Relaxed structures from a DFT study of an adatom of Mg on free-standing monolayer h-BN

They can include metastable forms and reference structures, such as a clean host or a free molecule. Learned potentials proposed many of the starting structures, and made any amorphous part.

A slab (B81MgN81, charge +2), relaxed in r2SCAN+rVV10:
163
Lattice="22.4948 0 0 -11.2474 19.4811 0 0 0 16" pbc="T T F"
N 9.999 1.444 6.948
B 11.248 2.167 6.938
N 8.75 3.608 6.946
N 11.248 3.608 6.927
B 10 4.33 6.927
B 12.495 4.33 6.931
N 7.5 5.772 6.94
N 9.999 5.772 6.922
N 12.497 5.772 6.926
B 6.253 6.494 6.946
B 8.751 6.492 6.929
B 11.248 6.491 6.926
B 13.745 6.492 6.936
N -3.75 7.935 6.949
N -1.25 7.934 6.945
N 1.25 7.934 6.942
N 3.751 7.935 6.94
N 6.25 7.936 6.937
N 8.749 7.935 6.938
N 11.248 7.935 6.943
N 13.746 7.935 6.945
N 16.245 7.936 6.948
B -2.501 8.658 6.936
B 0 8.659 6.929
B 2.501 8.658 6.93
B 5.001 8.657 6.935
B 7.5 8.654 6.944
B 17.494 8.657 6.945
N -5 10.1 6.945
N -2.5 10.1 6.92
N 0 10.1 6.909
N 2.501 10.1 6.915
N 5.001 10.1 6.937
B -3.749 10.821 6.933
B -1.25 10.822 6.91
B 1.25 10.822 6.907
B 3.75 10.821 6.927
N -3.752 12.267 6.941
N -1.25 12.266 6.909
N 1.251 12.266 6.907
N 3.752 12.267 6.937
B -2.498 12.987 6.927
B 0 12.987 6.909
B 2.499 12.987 6.925
N -2.501 14.432 6.941
N 0 14.432 6.919
N 2.502 14.432 6.941
B -1.248 15.153 6.933
B 1.249 15.153 6.933
N -1.25 16.597 6.946
N 1.25 16.597 6.947
B 0 17.319 6.945
N 0 18.761 6.949
B 7.509 0.005 7.016
B 10.001 0.003 6.955
B 12.494 0.003 6.958
B 14.986 0.005 7.024
N 7.501 1.445 7.007
N 12.497 1.444 6.952
N 14.994 1.445 7.016
B 6.262 2.172 7.04
B 8.754 2.168 6.963
B 13.741 2.168 6.97
N 6.252 3.608 7.005
N 13.746 3.608 6.954
N 16.244 3.608 7.017
B 5.009 4.335 7.013
B 7.505 4.332 6.959
B 14.99 4.332 6.97
B 17.486 4.335 7.026
N -2.501 5.77 7.008
N 0 5.768 7.007
N 2.501 5.77 7.001
N 5.001 5.771 6.973
N 14.995 5.772 6.951
N 17.494 5.771 6.985
B -1.252 6.497 6.984
B 1.252 6.497 6.98
B 3.755 6.497 6.969
B 16.242 6.494 6.958
B 18.741 6.497 6.979
B 9.998 8.651 6.956
B 12.497 8.651 6.96
B 14.995 8.654 6.953
N 7.5 10.1 6.968
N 9.998 10.098 6.999
N 12.497 10.098 7.002
N 14.995 10.1 6.976
B 6.249 10.816 6.963
B 8.748 10.811 7.007
B 11.248 10.807 7.035
B 13.747 10.811 7.012
B 16.247 10.816 6.971
N -6.251 12.265 6.998
N 6.251 12.265 6.994
B -4.997 12.983 6.977
B 4.997 12.983 6.974
B 7.495 12.973 7.049
N -5.002 14.432 7
N 5.003 14.432 7
B -3.745 15.152 6.978
B 3.745 15.152 6.979
N -3.75 16.597 7
N 3.75 16.597 7.004
B -2.494 17.319 6.973
B 2.494 17.319 6.976
N -2.499 18.761 6.979
N 2.499 18.761 6.984
B 5.022 0.011 7.138
B 17.473 0.011 7.148
N 5.004 1.446 7.119
N 17.491 1.446 7.131
B 3.77 2.179 7.139
B 16.233 2.172 7.052
B 18.725 2.179 7.149
N -1.252 3.606 7.104
N 1.253 3.606 7.1
N 3.753 3.608 7.072
N 18.742 3.608 7.082
B 0 4.338 7.065
B 2.51 4.339 7.057
B 19.985 4.339 7.065
N 8.75 12.263 7.064
N 11.248 12.26 7.113
N 13.746 12.263 7.067
B 9.996 12.962 7.132
B 12.499 12.962 7.133
B 15 12.973 7.052
N -7.501 14.429 7.091
N 7.501 14.429 7.092
B -6.24 15.147 7.055
B 6.241 15.147 7.057
N -6.248 16.598 7.093
N 6.249 16.598 7.098
B -4.985 17.32 7.054
B 4.985 17.32 7.06
N -4.997 18.762 7.071
N 4.997 18.762 7.08
N 0 1.448 7.197
N 2.504 1.445 7.237
N 19.991 1.445 7.244
B 1.268 2.187 7.173
B 21.228 2.187 7.177
N 9.999 14.425 7.23
N 12.497 14.425 7.23
B 8.737 15.125 7.166
B 13.758 15.125 7.164
N -8.744 16.592 7.188
N 8.744 16.592 7.191
B -7.47 17.32 7.166
B 7.47 17.32 7.172
N -7.494 18.762 7.233
N 7.495 18.762 7.242
B 2.544 0.026 7.323
B 19.951 0.025 7.33
B 0 0.053 7.293
B 11.248 15.1 7.318
B -9.951 17.29 7.287
B 9.952 17.289 7.289
N 11.248 16.595 7.492
N -9.998 18.759 7.494
N 9.999 18.758 7.499
Mg 11.246 18.034 9.093

A slab (B81MgN81), relaxed in r2SCAN+rVV10:
163
Lattice="22.4948 0 0 -11.2474 19.4811 0 0 0 16" pbc="T T F"
B 0.001 0.002 6.202
B 2.5 0.002 6.226
B 5 0.002 6.241
B 7.499 0.002 6.247
B 9.998 0.002 6.247
B 12.498 0.002 6.244
B 14.997 0.002 6.238
B 17.496 0.002 6.224
B 19.995 0.002 6.201
N 0.001 1.445 6.203
N 2.5 1.445 6.228
N 5 1.445 6.241
N 7.499 1.445 6.246
N 9.998 1.445 6.246
N 12.498 1.445 6.243
N 14.997 1.445 6.238
N 17.497 1.445 6.226
N 19.996 1.445 6.203
B -1.249 2.167 6.208
B 1.251 2.167 6.221
B 3.75 2.167 6.237
B 6.249 2.167 6.244
B 8.749 2.167 6.246
B 11.248 2.167 6.244
B 13.748 2.167 6.241
B 16.247 2.167 6.234
B 18.746 2.167 6.219
N -1.249 3.61 6.223
N 1.251 3.61 6.231
N 3.75 3.61 6.241
N 6.249 3.61 6.245
N 8.749 3.61 6.245
N 11.248 3.61 6.243
N 13.748 3.61 6.241
N 16.247 3.61 6.237
N 18.746 3.61 6.229
B -2.499 4.331 6.231
B 0.001 4.331 6.232
B 2.5 4.331 6.239
B 5 4.331 6.244
B 7.499 4.331 6.245
B 9.998 4.331 6.244
B 12.498 4.331 6.242
B 14.997 4.331 6.241
B 17.497 4.331 6.237
N -2.499 5.774 6.241
N 0.001 5.774 6.242
N 2.5 5.774 6.245
N 5 5.774 6.246
N 7.499 5.774 6.245
N 9.998 5.774 6.243
N 12.498 5.774 6.242
N 14.997 5.774 6.242
N 17.497 5.774 6.242
B -3.748 6.496 6.244
B -1.249 6.496 6.244
B 1.251 6.496 6.246
B 3.75 6.496 6.247
B 6.249 6.496 6.245
B 8.749 6.496 6.243
B 11.248 6.496 6.242
B 13.748 6.496 6.243
B 16.247 6.496 6.244
N -3.748 7.939 6.248
N -1.249 7.939 6.249
N 1.25 7.939 6.249
N 3.75 7.939 6.248
N 6.249 7.939 6.245
N 8.749 7.939 6.242
N 11.248 7.939 6.241
N 13.748 7.939 6.243
N 16.247 7.939 6.246
B -4.998 8.66 6.248
B -2.499 8.66 6.25
B 2.5 8.66 6.25
B 5 8.66 6.247
B 7.499 8.66 6.243
B 9.998 8.66 6.241
B 12.498 8.66 6.242
B 14.997 8.66 6.245
N -4.998 10.103 6.249
N 5 10.103 6.246
N 7.499 10.103 6.242
N 9.998 10.103 6.24
N 12.498 10.103 6.241
N 14.997 10.103 6.245
B -6.248 10.825 6.247
B 3.75 10.825 6.248
B 6.249 10.825 6.244
B 8.749 10.825 6.24
B 11.248 10.825 6.24
B 13.748 10.825 6.243
N -6.248 12.268 6.247
N 3.75 12.268 6.247
N 6.249 12.268 6.242
N 8.749 12.268 6.238
N 11.248 12.268 6.238
N 13.748 12.268 6.242
B -7.498 12.989 6.244
B -4.998 12.989 6.249
B 2.5 12.989 6.248
B 5 12.989 6.243
B 7.499 12.989 6.238
B 9.998 12.989 6.236
B 12.498 12.989 6.238
N -7.498 14.432 6.242
N -4.998 14.432 6.248
N 2.5 14.432 6.247
N 5 14.432 6.241
N 7.499 14.432 6.234
N 9.998 14.432 6.23
N 12.498 14.432 6.235
B -8.747 15.154 6.237
B -6.248 15.154 6.245
B -3.748 15.154 6.249
B 1.25 15.154 6.248
B 3.75 15.154 6.243
B 6.249 15.154 6.235
B 8.749 15.154 6.228
B 11.248 15.154 6.229
N -8.747 16.597 6.232
N -6.248 16.597 6.243
N -3.748 16.597 6.248
N -1.249 16.597 6.249
N 1.251 16.597 6.247
N 3.75 16.597 6.241
N 6.249 16.597 6.231
N 8.749 16.597 6.219
N 11.248 16.597 6.219
B -9.997 17.318 6.222
B -7.498 17.319 6.237
B -4.998 17.319 6.246
B -2.499 17.319 6.249
B 0.001 17.319 6.248
B 2.5 17.319 6.243
B 5 17.319 6.235
B 7.499 17.318 6.221
B 9.998 17.318 6.21
N -9.997 18.762 6.214
N -7.498 18.762 6.235
N -4.998 18.762 6.245
N -2.499 18.762 6.248
N 0.001 18.762 6.247
N 2.5 18.762 6.242
N 5 18.762 6.233
N 7.499 18.762 6.213
N 9.998 18.762 6.194
B 0.001 8.66 6.25
N -2.499 10.103 6.251
N 0.001 10.103 6.252
N 2.5 10.103 6.25
B -3.748 10.825 6.251
B -1.249 10.825 6.252
B 1.25 10.825 6.251
N -3.748 12.268 6.251
N -1.249 12.268 6.252
N 1.25 12.268 6.251
B -2.499 12.989 6.251
B 0.001 12.989 6.251
N -2.499 14.432 6.251
N 0.001 14.432 6.25
B -1.249 15.154 6.25
Mg 21.254 0.468 9.806

A slab (B81MgN81, charge +1, net moment 1 μB), relaxed in r2SCAN+rVV10:
163
Lattice="22.4948 0 0 -11.2474 19.4811 0 0 0 16" pbc="T T F"
N -4.999 10.1 6.849
N -2.499 10.099 6.839
N 0.001 10.099 6.839
N 2.5 10.1 6.849
B -6.249 10.822 6.848
B -3.75 10.823 6.83
B -1.249 10.823 6.822
B 1.251 10.823 6.83
B 3.751 10.822 6.85
N -6.249 12.266 6.841
N -3.75 12.265 6.809
N -1.249 12.265 6.798
N 1.251 12.265 6.811
N 3.751 12.266 6.844
B -4.999 12.987 6.824
B -2.499 12.987 6.798
B 0.001 12.987 6.8
B 2.5 12.987 6.828
N -5 14.431 6.83
N -2.5 14.431 6.797
N 0.001 14.431 6.799
N 2.501 14.431 6.836
B -3.749 15.152 6.818
B -1.249 15.152 6.801
B 1.25 15.152 6.823
N -3.75 16.596 6.836
N -1.249 16.596 6.817
N 1.251 16.596 6.842
B -2.499 17.317 6.834
B 0 17.317 6.837
B 7.501 0.002 6.887
B 9.998 0.001 6.864
B 12.495 0.002 6.893
N 7.499 1.444 6.904
N 9.998 1.444 6.881
N 12.497 1.444 6.911
B 6.254 2.167 6.938
B 8.75 2.166 6.892
B 11.246 2.166 6.895
B 13.742 2.168 6.946
N 6.25 3.609 6.938
N 8.749 3.608 6.895
N 11.247 3.608 6.899
N 13.746 3.609 6.946
B 7.502 4.331 6.909
B 9.998 4.331 6.891
B 12.494 4.331 6.914
N 5 5.773 6.935
N 7.499 5.773 6.897
N 9.998 5.773 6.884
N 12.497 5.773 6.902
N 14.995 5.773 6.942
B 3.755 6.497 6.935
B 6.252 6.495 6.903
B 8.749 6.494 6.883
B 11.247 6.494 6.885
B 13.744 6.495 6.909
B 16.241 6.497 6.94
N -3.75 7.936 6.909
N -1.249 7.934 6.906
N 1.251 7.936 6.906
N 3.75 7.936 6.897
N 6.25 7.937 6.883
N 8.749 7.937 6.875
N 11.247 7.937 6.876
N 13.746 7.937 6.887
N 16.246 7.936 6.9
B -5.001 8.66 6.885
B -2.5 8.66 6.883
B 0.001 8.66 6.882
B 2.502 8.66 6.882
B 5.001 8.659 6.879
B 7.5 8.657 6.875
B 9.998 8.657 6.875
B 12.496 8.657 6.877
B 14.995 8.659 6.881
N 5 10.101 6.862
N 7.499 10.101 6.875
N 9.998 10.101 6.881
N 12.497 10.101 6.875
N 14.996 10.101 6.862
B 6.25 10.821 6.872
B 8.749 10.819 6.888
B 11.247 10.819 6.887
B 13.746 10.821 6.871
N 6.25 12.265 6.884
N 8.749 12.265 6.914
N 11.247 12.265 6.913
N 13.746 12.265 6.881
B -7.498 12.984 6.868
B 4.999 12.984 6.873
B 7.498 12.981 6.917
B 9.998 12.979 6.938
B 12.498 12.981 6.914
N -7.499 14.43 6.889
N 5.001 14.43 6.895
B -8.746 15.145 6.937
B 6.247 15.145 6.942
B -6.247 15.15 6.869
B 3.749 15.15 6.875
N -6.25 16.596 6.893
N 3.752 16.596 6.9
B -7.494 17.314 6.945
B -4.997 17.317 6.876
B 2.498 17.317 6.883
N -4.999 18.761 6.903
N -2.499 18.761 6.857
N 0.001 18.761 6.86
N 2.5 18.761 6.912
B 2.515 0.001 7.031
B 5.006 0.002 6.952
B 14.99 0.002 6.961
B 17.481 0.001 7.037
N 5 1.444 6.973
N 14.996 1.445 6.982
B 3.761 2.17 7.021
B 16.235 2.17 7.029
N 3.752 3.609 7.012
N 16.244 3.609 7.02
B -2.508 4.342 7.042
B 0.009 4.342 7.041
B 2.511 4.337 7.023
B 5.006 4.333 6.961
B 14.99 4.333 6.969
B 17.485 4.337 7.029
N -2.5 5.772 6.991
N 0.002 5.772 6.989
N 2.501 5.772 6.974
N 17.495 5.772 6.98
B -3.754 6.499 6.961
B -1.249 6.499 6.96
B 1.255 6.499 6.957
N 7.499 14.429 6.955
N 9.998 14.428 6.989
N 12.497 14.429 6.951
B 8.747 15.139 7.002
B 11.249 15.139 7
N -8.749 16.594 6.97
N 6.25 16.594 6.975
B -9.991 17.303 7.022
B 4.995 17.314 6.952
B 7.492 17.303 7.027
N -9.995 18.758 7.04
N -7.498 18.761 6.978
N 4.999 18.761 6.986
N 7.496 18.758 7.044
N 2.501 1.444 7.076
N 17.495 1.444 7.081
B -1.249 2.193 7.1
B 1.273 2.178 7.128
B 18.723 2.178 7.131
N -1.249 3.611 7.053
N 1.252 3.608 7.08
N 18.744 3.608 7.083
N 8.749 16.593 7.062
N 11.247 16.593 7.06
B 9.998 17.289 7.113
B -11.223 19.467 7.092
B 8.724 19.467 7.095
N -0.004 1.44 7.214
N 20 1.44 7.215
N 9.998 18.764 7.206
Mg 21.25 0.716 9.203

A slab (B81MgN81, charge +1, net moment 1 μB), relaxed in r2SCAN+rVV10:
163
Lattice="22.4948 0 0 -11.2474 19.4811 0 0 0 16" pbc="T T F"
B 7.497 0.007 6.948
B 9.992 0.006 6.945
B 12.488 0.006 6.946
N 9.991 1.448 6.948
N 12.489 1.448 6.949
N -0.007 1.45 6.937
B 1.251 2.181 6.948
B 11.24 2.17 6.949
B 21.229 2.181 6.948
N -1.258 3.611 6.934
N 1.244 3.611 6.934
N 3.743 3.612 6.948
N 16.237 3.612 6.95
N 18.737 3.612 6.947
B -0.007 4.338 6.926
B 2.497 4.338 6.937
B 4.997 4.337 6.946
B 12.489 4.334 6.95
B 14.986 4.335 6.948
B 17.483 4.337 6.944
B 19.983 4.338 6.936
N -2.508 5.776 6.928
N -0.007 5.775 6.922
N 2.493 5.776 6.931
N 4.993 5.776 6.941
N 7.492 5.776 6.949
N 12.489 5.776 6.95
N 14.988 5.776 6.944
N 17.487 5.776 6.936
B -1.258 6.5 6.923
B 1.244 6.5 6.925
B 3.745 6.5 6.935
B 6.244 6.498 6.944
B 13.738 6.497 6.946
B 16.236 6.498 6.938
B 18.736 6.5 6.93
N -3.757 7.94 6.927
N -1.257 7.94 6.922
N 1.243 7.94 6.924
N 3.743 7.94 6.934
N 6.242 7.94 6.944
N 13.739 7.94 6.946
N 16.238 7.94 6.936
B -2.508 8.663 6.924
B -0.007 8.663 6.923
B 2.493 8.663 6.929
B 4.993 8.662 6.939
B 7.492 8.66 6.948
B 14.988 8.66 6.941
B 17.488 8.662 6.93
N -5.007 10.105 6.93
N -2.507 10.105 6.924
N -0.007 10.105 6.924
N 2.493 10.105 6.93
N 4.992 10.105 6.939
N 7.492 10.104 6.95
N 14.989 10.104 6.941
B -3.757 10.826 6.926
B -1.257 10.827 6.924
B 1.242 10.827 6.927
B 3.742 10.826 6.935
B 6.241 10.823 6.945
B 13.74 10.82 6.95
B 16.239 10.823 6.935
N -6.257 12.269 6.935
N -3.758 12.27 6.926
N -1.257 12.27 6.926
N 1.243 12.27 6.929
N 3.743 12.27 6.935
N 6.242 12.269 6.945
B -5.005 12.989 6.929
B -2.506 12.991 6.926
B -0.007 12.991 6.928
B 2.491 12.991 6.932
B 4.99 12.989 6.939
B 14.991 12.984 6.943
N -7.507 14.434 6.941
N -5.008 14.435 6.928
N -2.508 14.435 6.929
N -0.007 14.435 6.932
N 2.493 14.435 6.935
N 4.993 14.435 6.938
B -6.251 15.153 6.933
B -3.754 15.156 6.93
B -1.256 15.156 6.932
B 1.242 15.156 6.935
B 3.739 15.156 6.938
B 6.237 15.153 6.942
N -8.753 16.597 6.942
N -6.256 16.6 6.94
N -3.757 16.6 6.936
N -1.257 16.6 6.936
N 1.242 16.6 6.939
N 3.742 16.6 6.943
N 6.241 16.6 6.948
N 8.738 16.597 6.948
B -4.999 17.322 6.942
B -2.504 17.322 6.938
B -0.007 17.322 6.939
B 2.489 17.322 6.943
B 4.984 17.322 6.95
N -2.506 18.765 6.943
N -0.007 18.764 6.944
N 2.492 18.765 6.947
B -0.007 0.032 6.97
B 2.515 0.017 7.017
B 5.003 0.01 6.966
B 14.983 0.007 6.952
B 17.477 0.01 6.971
B 19.966 0.017 7.021
N 2.493 1.447 6.983
N 4.993 1.448 6.967
N 7.492 1.448 6.952
N 14.988 1.448 6.954
N 17.487 1.448 6.969
N 19.987 1.447 6.985
B 3.752 2.176 6.964
B 6.248 2.173 6.956
B 8.744 2.171 6.95
B 13.736 2.171 6.951
B 16.232 2.173 6.957
B 18.728 2.176 6.966
N 6.243 3.612 6.952
N 8.741 3.612 6.951
N 11.24 3.612 6.951
N 13.739 3.612 6.95
B 7.495 4.335 6.95
B 9.992 4.334 6.951
N 9.991 5.776 6.952
B 8.742 6.497 6.951
B 11.24 6.496 6.952
N 8.741 7.94 6.952
N 11.24 7.94 6.954
B 9.991 8.658 6.955
B 12.49 8.658 6.952
N 9.991 10.104 6.96
N 12.49 10.104 6.956
B 8.74 10.82 6.957
B 11.24 10.819 6.963
N 8.741 12.268 6.961
N 11.24 12.268 6.976
N 13.739 12.268 6.954
B 7.489 12.984 6.952
B 9.989 12.979 6.977
B 12.491 12.979 6.973
N 7.492 14.434 6.95
N 9.991 14.434 6.995
N 12.489 14.434 6.991
B 8.734 15.143 6.961
B 11.24 15.13 7.025
B 13.746 15.143 6.955
B -9.981 17.307 6.973
B -7.491 17.322 6.952
B 7.476 17.322 6.959
B 9.966 17.307 6.976
N -7.505 18.765 6.985
N -5.005 18.765 6.951
N 4.991 18.765 6.957
N 7.491 18.765 6.991
N 11.24 16.606 7.088
N -10.011 18.761 7.083
N 9.996 18.761 7.086
Mg 11.243 18.045 9.078

A slab (B81MgN81, charge +1, net moment 1 μB), relaxed in HSE06:
163
Lattice="22.4557 0 0 -11.2278 19.4472 0 0 0 16" pbc="T T F"
B 5.001 0.005 6.946
B 7.491 0.003 6.912
B 9.982 0.002 6.901
B 12.474 0.002 6.903
B 14.965 0.003 6.917
N 0 1.443 6.946
N 4.992 1.441 6.943
N 7.486 1.441 6.914
N 9.981 1.441 6.903
N 12.475 1.441 6.904
N 14.969 1.441 6.917
N 17.464 1.441 6.947
B -1.256 2.172 6.946
B 1.256 2.172 6.945
B 3.753 2.168 6.946
B 6.245 2.165 6.923
B 8.736 2.163 6.907
B 11.228 2.162 6.903
B 13.72 2.163 6.908
B 16.211 2.165 6.925
B 18.703 2.168 6.949
N -1.249 3.6 6.919
N 1.249 3.6 6.92
N 3.744 3.601 6.923
N 6.239 3.602 6.915
N 8.734 3.602 6.907
N 11.228 3.602 6.904
N 13.722 3.602 6.906
N 16.217 3.602 6.914
N 18.712 3.601 6.922
B -2.5 4.327 6.913
B 0 4.326 6.908
B 2.5 4.327 6.914
B 4.995 4.325 6.913
B 7.489 4.323 6.908
B 9.982 4.322 6.905
B 12.474 4.322 6.904
B 14.967 4.323 6.906
B 17.46 4.325 6.911
N -2.496 5.761 6.898
N 0 5.76 6.895
N 2.496 5.761 6.901
N 4.991 5.762 6.905
N 7.486 5.762 6.906
N 9.981 5.762 6.905
N 12.475 5.762 6.903
N 14.97 5.762 6.901
N 17.465 5.762 6.899
B -3.745 6.484 6.894
B -1.249 6.484 6.892
B 1.249 6.484 6.894
B 3.745 6.484 6.9
B 6.24 6.483 6.904
B 8.734 6.482 6.905
B 11.228 6.481 6.905
B 13.722 6.482 6.901
B 16.216 6.483 6.897
N -3.743 7.922 6.888
N -1.248 7.922 6.886
N 1.248 7.922 6.889
N 3.743 7.922 6.896
N 6.239 7.923 6.902
N 8.733 7.922 6.907
N 11.228 7.922 6.908
N 13.723 7.922 6.902
N 16.217 7.923 6.894
B -4.991 8.643 6.889
B -2.496 8.644 6.885
B 0 8.644 6.885
B 2.496 8.644 6.891
B 4.991 8.643 6.899
B 7.486 8.641 6.906
B 9.981 8.639 6.911
B 12.475 8.639 6.907
B 14.97 8.641 6.898
N -4.991 10.083 6.888
N -2.496 10.083 6.883
N 0 10.083 6.884
N 2.496 10.083 6.89
N 4.991 10.083 6.899
N 7.486 10.083 6.91
N 9.981 10.082 6.919
N 12.475 10.082 6.915
N 14.97 10.083 6.9
B -6.237 10.801 6.894
B -3.743 10.803 6.885
B -1.248 10.804 6.883
B 1.248 10.804 6.887
B 3.743 10.803 6.895
B 6.238 10.801 6.906
B 8.733 10.798 6.919
B 11.228 10.796 6.927
B 13.723 10.798 6.912
N -6.239 12.244 6.898
N -3.744 12.245 6.885
N -1.248 12.245 6.883
N 1.248 12.245 6.888
N 3.744 12.245 6.896
N 6.239 12.244 6.91
N 8.734 12.243 6.931
N 11.228 12.243 6.948
N 13.722 12.243 6.923
B -7.483 12.958 6.913
B -4.989 12.963 6.891
B -2.495 12.965 6.885
B 0 12.965 6.886
B 2.495 12.964 6.892
B 4.989 12.963 6.903
B 7.484 12.958 6.924
B 12.476 12.952 6.95
N -7.487 14.405 6.919
N -4.992 14.406 6.894
N -2.496 14.406 6.888
N 0 14.406 6.889
N 2.496 14.406 6.895
N 4.992 14.406 6.906
N 7.487 14.405 6.93
B -8.727 15.113 6.946
B -6.233 15.123 6.907
B -3.74 15.126 6.893
B -1.247 15.126 6.89
B 1.247 15.126 6.893
B 3.74 15.126 6.902
B 6.234 15.123 6.919
N -8.731 16.565 6.946
N -6.238 16.568 6.919
N -3.743 16.567 6.9
N -1.248 16.567 6.894
N 1.248 16.567 6.897
N 3.743 16.567 6.908
N 6.238 16.568 6.93
B -7.471 17.288 6.945
B -4.983 17.288 6.913
B -2.492 17.288 6.898
B 0 17.288 6.896
B 2.492 17.288 6.903
B 4.983 17.288 6.922
N -4.99 18.728 6.922
N -2.495 18.728 6.903
N 0 18.728 6.899
N 2.495 18.728 6.907
N 4.99 18.728 6.93
B 0 0.027 6.99
B 2.517 0.013 7.021
B 17.455 0.005 6.953
B 19.939 0.013 7.026
N 2.496 1.44 6.979
N 19.96 1.44 6.982
B 9.98 12.952 6.954
N 9.982 14.405 6.987
N 12.474 14.405 6.982
B 8.727 15.113 6.954
B 11.228 15.1 7.026
N 8.731 16.565 6.954
B -9.957 17.273 6.989
B 7.471 17.288 6.954
B 9.957 17.273 6.993
N -7.485 18.728 6.979
N 7.485 18.728 6.987
N 11.228 16.572 7.106
N -9.985 18.724 7.104
N 9.986 18.724 7.107
Mg 11.233 18.01 9.117

A slab (B81MgN81), relaxed in HSE06:
163
Lattice="22.4557 0 0 -11.2278 19.4472 0 0 0 16" pbc="T T F"
B 0.001 0 6.005
B 2.496 0 6.026
B 4.991 0 6.049
B 14.972 0 6.035
B 17.466 0 6.014
B 19.961 0 6
N 0.001 1.44 6.011
N 2.496 1.44 6.03
N 14.972 1.44 6.037
N 17.467 1.44 6.018
N 19.962 1.44 6.006
B -1.246 2.161 6.014
B 1.249 2.161 6.025
B 3.744 2.16 6.044
B 13.724 2.16 6.049
B 16.219 2.161 6.03
B 18.714 2.161 6.016
N -1.246 3.601 6.028
N 1.249 3.601 6.037
N 16.219 3.601 6.038
N 18.714 3.601 6.029
B -2.494 4.321 6.035
B 0.001 4.321 6.039
B 2.496 4.321 6.049
B 14.972 4.321 6.049
B 17.467 4.321 6.039
B 8.734 10.804 6.049
B 11.229 10.804 6.049
N 6.239 12.244 6.047
N 8.734 12.244 6.036
N 11.229 12.244 6.037
B 7.486 12.964 6.035
B 9.981 12.964 6.029
B 12.477 12.964 6.038
N -7.484 14.405 6.049
N 4.991 14.405 6.042
N 7.486 14.405 6.022
N 9.981 14.405 6.016
N 12.477 14.405 6.027
B -8.732 15.125 6.034
B 6.239 15.125 6.026
B 8.734 15.125 6.013
B 11.229 15.125 6.016
N -8.732 16.566 6.027
N 3.744 16.566 6.042
N 6.239 16.566 6.017
N 8.734 16.566 6.003
N 11.229 16.566 6.007
B -9.979 17.286 6.015
B -7.484 17.286 6.038
B 4.991 17.286 6.027
B 7.486 17.286 6.007
B 9.981 17.286 6.001
N -9.979 18.727 6.012
N -7.484 18.727 6.037
N 2.496 18.727 6.048
N 4.991 18.727 6.023
N 7.486 18.727 6.003
N 9.981 18.727 5.997
B 7.486 0 6.066
B 9.981 0 6.07
B 12.477 0 6.058
N 4.991 1.44 6.051
N 7.486 1.44 6.066
N 9.981 1.44 6.069
N 12.477 1.44 6.057
B 6.239 2.16 6.061
B 8.734 2.16 6.069
B 11.229 2.16 6.064
N 3.744 3.601 6.051
N 6.239 3.601 6.064
N 8.734 3.601 6.07
N 11.229 3.601 6.066
N 13.724 3.601 6.053
B 4.991 4.321 6.061
B 7.486 4.321 6.069
B 9.981 4.321 6.07
B 12.477 4.321 6.061
N -2.494 5.762 6.051
N 0.001 5.762 6.055
N 2.496 5.762 6.061
N 4.991 5.762 6.067
N 7.486 5.762 6.071
N 9.981 5.762 6.07
N 12.477 5.762 6.064
N 14.972 5.762 6.057
N 17.467 5.762 6.052
B -3.742 6.482 6.058
B -1.246 6.482 6.06
B 1.249 6.482 6.064
B 3.744 6.482 6.067
B 6.239 6.482 6.07
B 8.734 6.482 6.07
B 11.229 6.482 6.067
B 13.724 6.482 6.062
B 16.219 6.482 6.058
N -3.742 7.923 6.071
N -1.246 7.922 6.075
N 1.249 7.923 6.075
N 3.744 7.923 6.073
N 6.239 7.923 6.069
N 8.734 7.923 6.067
N 11.229 7.923 6.065
N 13.724 7.923 6.064
N 16.219 7.923 6.066
B -4.989 8.643 6.072
B -2.494 8.643 6.078
B 0.001 8.643 6.08
B 2.496 8.643 6.077
B 4.991 8.643 6.071
B 7.486 8.643 6.065
B 9.981 8.643 6.062
B 12.476 8.643 6.062
B 14.972 8.643 6.066
N -4.989 10.083 6.079
N -2.494 10.083 6.088
N 0.001 10.083 6.089
N 2.496 10.083 6.08
N 4.991 10.083 6.068
N 7.486 10.083 6.057
N 9.981 10.083 6.053
N 12.477 10.083 6.056
N 14.972 10.083 6.066
B -6.237 10.804 6.072
B -3.742 10.804 6.085
B -1.246 10.804 6.091
B 1.249 10.804 6.086
B 3.744 10.804 6.072
B 6.239 10.804 6.058
B 13.724 10.804 6.058
N -6.237 12.244 6.07
N -3.742 12.244 6.088
N -1.246 12.244 6.094
N 1.249 12.244 6.086
N 3.744 12.244 6.067
N 13.724 12.244 6.05
B -7.484 12.964 6.056
B -4.989 12.964 6.078
B -2.494 12.964 6.091
B 0.001 12.964 6.09
B 2.496 12.964 6.074
B 4.991 12.964 6.052
N -4.989 14.405 6.074
N -2.494 14.405 6.089
N 0.001 14.405 6.086
N 2.496 14.405 6.067
B -6.237 15.125 6.059
B -3.742 15.125 6.08
B -1.246 15.125 6.086
B 1.249 15.125 6.074
B 3.744 15.125 6.05
N -6.237 16.566 6.053
N -3.742 16.566 6.075
N -1.246 16.566 6.08
N 1.249 16.566 6.067
B -4.989 17.286 6.063
B -2.494 17.286 6.076
B 0.001 17.286 6.072
B 2.496 17.286 6.053
N -4.989 18.727 6.06
N -2.494 18.727 6.072
N 0.001 18.727 6.068
Mg 21.043 0.521 10.003
